Relaxed structures: I41/amd Sn(101) on P213 RhSi(111)

4 cells of Sn(101) on 2 of RhSi(111), with [10-1] along [10-1]; the film is strained by −0.5% and −1.8% in the plane and +1.3% along its normal. The learned potential PET-MAD placed the film on the substrate, for up to three pairs of terminations. DFT then relaxed up to 6 Å on each side of the interface, with the rest of the substrate held and the rest of the film rigid, and the same atoms of each slab alone.

The interface (Rh40Si40Sn40), relaxed in r2SCAN+rVV10:
120
Lattice="6.6151 0 0 0 11.4577 0 0 0 40.32" pbc="T T F"
Si 3.307 1.919 6.926
Si -0.001 7.648 6.926
Rh 0.005 3.819 7.527
Rh 3.313 9.548 7.527
Si 6.043 1.611 7.987
Si 2.206 4.428 7.99
Si 4.997 5.427 7.99
Si 2.736 7.34 7.987
Si 5.514 10.157 7.99
Si 1.689 11.156 7.99
Rh 4.107 0.497 8.747
Rh 4.14 3.312 8.749
Rh 0.799 6.226 8.747
Rh 0.833 9.04 8.749
Rh 1.686 1.934 8.751
Rh 4.993 7.663 8.751
Si 6.614 3.821 9.773
Si 3.306 9.549 9.773
Rh 0.004 0 10.007
Rh 3.311 5.729 10.007
Si 2.268 0.603 10.691
Si 4.965 1.662 10.693
Si 2.695 3.468 10.69
Si 5.575 6.332 10.691
Si 1.658 7.39 10.693
Si 6.002 9.197 10.69
Rh 0.687 2.318 11.526
Rh 4.968 3.976 11.525
Rh 0.957 5.168 11.525
Rh 3.994 8.047 11.526
Rh 1.661 9.705 11.525
Rh 4.264 10.897 11.525
Si 0 0 12.399
Si 3.307 5.729 12.399
Rh 3.307 1.91 12.579
Rh 0 7.638 12.579
Si 5.57 2.513 13.393
Si 1.654 3.567 13.393
Si 6.006 5.377 13.393
Si 2.263 8.242 13.393
Si 4.961 9.296 13.393
Si 2.699 11.106 13.393
Rh 4.961 0.216 14.234
Rh 1.014 1.324 14.234
Rh 3.948 4.189 14.234
Rh 1.654 5.944 14.234
Rh 4.321 7.053 14.234
Rh 0.64 9.918 14.234
Si 3.308 1.889 15.093
Si 0.005 7.644 15.099
Rh 0.009 3.82 15.257
Rh 3.303 9.549 15.262
Si 6.009 1.556 16.107
Si 2.258 4.411 16.077
Si 4.972 5.473 16.076
Si 2.69 7.303 16.094
Si 5.57 10.144 16.112
Si 1.661 11.193 16.113
Rh 3.972 0.35 16.936
Rh 1.65 2.082 16.916
Rh 4.314 3.237 16.86
Rh 0.657 6.099 16.915
Rh 4.951 7.846 16.901
Rh 1.001 8.978 16.931
Si 0.018 3.807 17.782
Si 3.322 9.543 17.811
Rh 3.291 5.716 17.95
Rh 0.008 11.451 18.027
Si 2.695 3.552 18.687
Si 5.497 6.221 18.68
Si 2.227 0.546 18.841
Si 5.031 1.617 18.8
Si 1.721 7.345 18.817
Si 6.018 9.262 18.857
Rh 4.929 3.809 19.523
Rh 0.887 2.372 19.623
Rh 0.822 5.303 19.647
Rh 4.129 7.979 19.578
Rh 1.659 9.572 19.619
Rh 4.209 10.991 19.647
Sn 0.108 0.192 21.015
Sn 2.974 3.217 21.438
Sn 2.815 6.13 21.408
Sn 5.853 6.669 21.467
Sn 6.449 3.624 21.704
Sn 3.528 9.341 21.687
Sn 4.012 0.705 22.245
Sn 0.667 9.062 22.27
Sn 1.765 0.642 24.204
Sn 1.902 6.347 24.287
Sn 4.996 9.209 24.262
Sn 5.17 3.555 24.36
Sn 5.499 0.638 24.88
Sn 5.606 6.394 24.92
Sn 2.273 3.465 24.972
Sn 2.115 9.254 24.982
Sn 3.323 0.64 27.03
Sn 0.015 3.504 27.03
Sn 3.323 6.369 27.03
Sn 0.015 9.233 27.03
Sn 0.429 0.64 27.817
Sn 3.736 3.504 27.817
Sn 0.429 6.369 27.817
Sn 3.736 9.233 27.817
Sn 4.805 0.638 29.829
Sn 1.497 3.502 29.829
Sn 4.805 6.367 29.829
Sn 1.497 9.231 29.829
Sn 1.916 0.639 30.718
Sn 5.224 3.504 30.718
Sn 1.916 6.368 30.718
Sn 5.224 9.233 30.718
Sn 6.116 0.64 32.62
Sn 2.808 3.504 32.62
Sn 6.116 6.369 32.62
Sn 2.808 9.233 32.62
Sn 3.264 0.64 33.461
Sn 6.572 3.505 33.461
Sn 3.264 6.369 33.461
Sn 6.572 9.234 33.461

The strained slab of I41/amd Sn(101) alone (Sn40), relaxed in r2SCAN+rVV10:
40
Lattice="6.6151 0 0 0 11.4577 0 0 0 25.6" pbc="T T F"
Sn 0.476 0.613 6.697
Sn 3.784 3.477 6.697
Sn 0.476 6.341 6.697
Sn 3.784 9.206 6.697
Sn 4.252 0.613 7.635
Sn 0.944 3.478 7.635
Sn 4.252 6.342 7.635
Sn 0.944 9.207 7.635
Sn 1.836 0.613 9.442
Sn 5.143 3.478 9.442
Sn 1.836 6.342 9.442
Sn 5.144 9.207 9.442
Sn 5.583 0.614 10.408
Sn 2.275 3.479 10.408
Sn 5.583 6.343 10.408
Sn 2.275 9.207 10.408
Sn 3.329 0.616 12.41
Sn 0.021 3.48 12.41
Sn 3.329 6.345 12.41
Sn 0.021 9.209 12.41
Sn 0.435 0.616 13.198
Sn 3.743 3.48 13.198
Sn 0.435 6.345 13.198
Sn 3.743 9.209 13.198
Sn 4.811 0.614 15.21
Sn 1.503 3.478 15.21
Sn 4.811 6.343 15.21
Sn 1.503 9.207 15.21
Sn 1.922 0.615 16.099
Sn 5.23 3.48 16.099
Sn 1.922 6.344 16.099
Sn 5.23 9.209 16.099
Sn 6.122 0.616 18
Sn 2.814 3.48 18
Sn 6.122 6.345 18
Sn 2.814 9.209 18
Sn 3.271 0.616 18.841
Sn 6.578 3.481 18.841
Sn 3.271 6.345 18.841
Sn 6.578 9.21 18.841

The interface (Rh40Si40Sn40), relaxed in r2SCAN+rVV10:
120
Lattice="6.6151 0 0 0 11.4577 0 0 0 40.32" pbc="T T F"
Si 5.491 2.373 7.235
Si 1.82 3.573 7.239
Si 5.928 5.526 7.236
Si 2.184 8.101 7.235
Si 5.128 9.302 7.239
Si 2.62 11.255 7.236
Rh 4.865 0.188 7.875
Rh 1.036 1.43 7.874
Rh 4.032 4.125 7.873
Rh 1.557 5.917 7.875
Rh 4.343 7.159 7.874
Rh 0.724 9.854 7.873
Si 3.309 1.914 8.65
Si 0.002 7.643 8.65
Rh 0.004 3.819 9.044
Rh 3.311 9.547 9.044
Si 2.268 4.43 9.747
Si 5.576 10.159 9.747
Si 6.011 1.552 9.751
Si 4.958 5.477 9.752
Si 2.704 7.281 9.751
Si 1.65 11.206 9.752
Rh 3.97 0.397 10.575
Rh 1.666 2.093 10.574
Rh 4.286 3.241 10.574
Rh 0.662 6.126 10.575
Rh 4.973 7.822 10.574
Rh 0.979 8.97 10.574
Si 6.614 3.82 11.464
Si 3.307 9.549 11.464
Rh 0.001 0 11.625
Rh 3.309 5.729 11.625
Si 2.263 0.603 12.428
Si 4.961 1.658 12.428
Si 2.699 3.468 12.428
Si 5.57 6.332 12.428
Si 1.654 7.387 12.428
Si 6.006 9.197 12.428
Rh 0.64 2.279 13.268
Rh 4.961 4.035 13.268
Rh 1.014 5.144 13.268
Rh 3.948 8.008 13.268
Rh 1.654 9.764 13.268
Rh 4.321 10.873 13.268
Si 0 0 14.134
Si 3.307 5.729 14.134
Rh 3.303 1.904 14.318
Rh 6.609 7.644 14.319
Si 5.561 2.487 15.11
Si 1.675 3.573 15.1
Si 5.993 5.407 15.106
Si 2.256 8.231 15.127
Si 4.971 9.296 15.126
Si 2.686 11.107 15.126
Rh 3.94 4.2 15.939
Rh 4.968 0.2 15.965
Rh 1.012 1.312 15.978
Rh 1.664 5.968 15.954
Rh 4.326 7.056 15.993
Rh 0.631 9.91 15.994
Si 3.3 1.879 16.831
Rh 0.005 3.832 16.866
Si 6.584 7.656 16.866
Rh 3.303 9.534 16.949
Si 2.252 4.408 17.804
Si 5.997 1.569 17.891
Si 4.945 5.478 17.852
Si 2.692 7.27 17.892
Si 5.575 10.151 17.878
Si 1.658 11.206 17.859
Rh 3.942 0.343 18.634
Rh 4.307 3.219 18.57
Rh 0.621 6.098 18.614
Rh 1.651 2.163 18.668
Rh 4.903 7.84 18.745
Rh 1 8.943 18.73
Si 6.56 3.842 19.266
Si 3.273 9.573 19.411
Rh 0.055 0.041 19.626
Rh 3.258 5.612 19.652
Sn 2.468 0.768 20.828
Sn 1.577 7.178 20.906
Sn 5.897 9.391 20.91
Sn 1.859 3.776 21.121
Sn 5.313 6.506 21.175
Sn 4.778 3.62 21.279
Sn 5.909 1.008 21.962
Sn 2.842 9.507 22.2
Sn 3.664 1.036 23.831
Sn 0.552 3.97 23.87
Sn 3.889 6.84 23.873
Sn 0.44 9.551 23.915
Sn 0.821 1.025 24.579
Sn 4.233 3.904 24.574
Sn 1.032 6.773 24.703
Sn 4.273 9.718 24.806
Sn 5.277 1.069 26.677
Sn 1.969 3.933 26.677
Sn 5.277 6.798 26.677
Sn 1.969 9.662 26.677
Sn 2.383 1.069 27.465
Sn 5.69 3.933 27.465
Sn 2.383 6.797 27.465
Sn 5.69 9.662 27.465
Sn 0.143 1.067 29.477
Sn 3.451 3.931 29.477
Sn 0.143 6.796 29.477
Sn 3.451 9.66 29.477
Sn 3.87 1.068 30.366
Sn 0.562 3.933 30.366
Sn 3.87 6.797 30.366
Sn 0.562 9.662 30.366
Sn 1.454 1.069 32.267
Sn 4.762 3.933 32.267
Sn 1.454 6.798 32.267
Sn 4.762 9.662 32.267
Sn 5.218 1.069 33.108
Sn 1.911 3.933 33.108
Sn 5.218 6.798 33.108
Sn 1.911 9.662 33.108

The interface (Rh40Si40Sn40), relaxed in r2SCAN+rVV10:
120
Lattice="6.6151 0 0 0 11.4577 0 0 0 40.32" pbc="T T F"
Rh 3.308 1.911 6.934
Rh 0.001 7.64 6.934
Si 5.507 2.399 7.534
Si 1.789 3.571 7.54
Si 5.943 5.495 7.536
Si 2.199 8.127 7.534
Si 5.096 9.3 7.54
Si 2.636 11.224 7.536
Rh 4.938 0.065 8.317
Rh 0.893 1.427 8.314
Rh 4.099 4.249 8.315
Rh 1.63 5.794 8.317
Rh 4.2 7.156 8.314
Rh 0.792 9.978 8.315
Si 3.306 1.915 9.224
Si 6.614 7.644 9.224
Rh 0.003 3.818 9.514
Rh 3.31 9.547 9.514
Si 6.005 1.548 10.16
Si 2.275 4.428 10.16
Si 4.956 5.486 10.161
Si 2.698 7.277 10.16
Si 5.582 10.157 10.16
Si 1.649 11.214 10.161
Rh 3.974 0.408 11.025
Rh 1.67 2.084 11.026
Rh 4.276 3.241 11.026
Rh 0.666 6.136 11.025
Rh 4.978 7.813 11.026
Rh 0.968 8.97 11.026
Si 6.614 3.82 11.902
Si 3.307 9.549 11.902
Rh 0 0 12.059
Rh 3.307 5.729 12.059
Si 2.263 0.603 12.873
Si 4.961 1.658 12.873
Si 2.699 3.468 12.873
Si 5.57 6.332 12.873
Si 1.654 7.387 12.873
Si 6.006 9.197 12.873
Rh 0.64 2.279 13.714
Rh 4.961 4.035 13.714
Rh 1.014 5.144 13.714
Rh 3.948 8.008 13.714
Rh 1.654 9.764 13.714
Rh 4.321 10.873 13.714
Si 0.008 0.007 14.575
Si 3.306 5.72 14.589
Rh 3.306 1.916 14.76
Rh 0.003 7.634 14.77
Si 4.984 9.293 15.54
Si 2.688 11.127 15.544
Si 5.564 2.498 15.555
Si 1.681 3.579 15.564
Si 5.989 5.39 15.561
Si 2.255 8.211 15.554
Rh 4.964 0.222 16.378
Rh 1.033 1.34 16.423
Rh 3.948 4.177 16.443
Rh 1.651 5.937 16.436
Rh 4.318 7.039 16.397
Rh 0.642 9.916 16.407
Si 3.314 1.915 17.31
Si 0.015 7.635 17.302
Rh 0.003 3.829 17.401
Rh 3.304 9.536 17.359
Si 5.989 1.642 18.24
Si 5.523 10.013 18.177
Si 1.802 11.223 18.235
Si 2.21 4.4 18.346
Si 5.025 5.49 18.318
Si 2.68 7.324 18.314
Rh 4.168 0.349 19.069
Rh 4.897 7.774 19.06
Rh 0.994 9.111 19.114
Rh 1.595 1.972 19.163
Rh 4.24 3.369 19.154
Rh 0.757 6.143 19.152
Si 6.575 3.8 19.852
Si 3.307 9.532 19.857
Sn 6.532 11.253 20.594
Sn 3.39 1.759 21.208
Sn 0.491 8.048 21.446
Sn 4.019 4.624 21.614
Sn 4.307 7.529 21.68
Sn 1.187 5.242 21.785
Sn 0.387 2.245 22.107
Sn 3.585 10.552 22.337
Sn 2.346 7.856 23.963
Sn 5.75 4.953 24.053
Sn 2.525 2.217 24.216
Sn 5.821 10.645 24.186
Sn 2.03 10.781 24.931
Sn 5.379 2.055 24.971
Sn 2.066 5.034 25.02
Sn 5.296 7.785 24.973
Sn 1.008 2.111 26.97
Sn 4.316 4.976 26.97
Sn 1.008 7.84 26.97
Sn 4.316 10.704 26.97
Sn 3.902 2.111 27.757
Sn 0.595 4.975 27.757
Sn 3.902 7.84 27.757
Sn 0.595 10.704 27.757
Sn 6.141 2.109 29.769
Sn 2.834 4.973 29.769
Sn 6.141 7.838 29.769
Sn 2.834 10.702 29.769
Sn 2.415 2.111 30.658
Sn 5.723 4.975 30.658
Sn 2.415 7.839 30.658
Sn 5.723 10.704 30.658
Sn 4.83 2.111 32.56
Sn 1.523 4.976 32.56
Sn 4.83 7.84 32.56
Sn 1.523 10.704 32.56
Sn 1.067 2.111 33.401
Sn 4.374 4.976 33.401
Sn 1.067 7.84 33.401
Sn 4.374 10.705 33.401
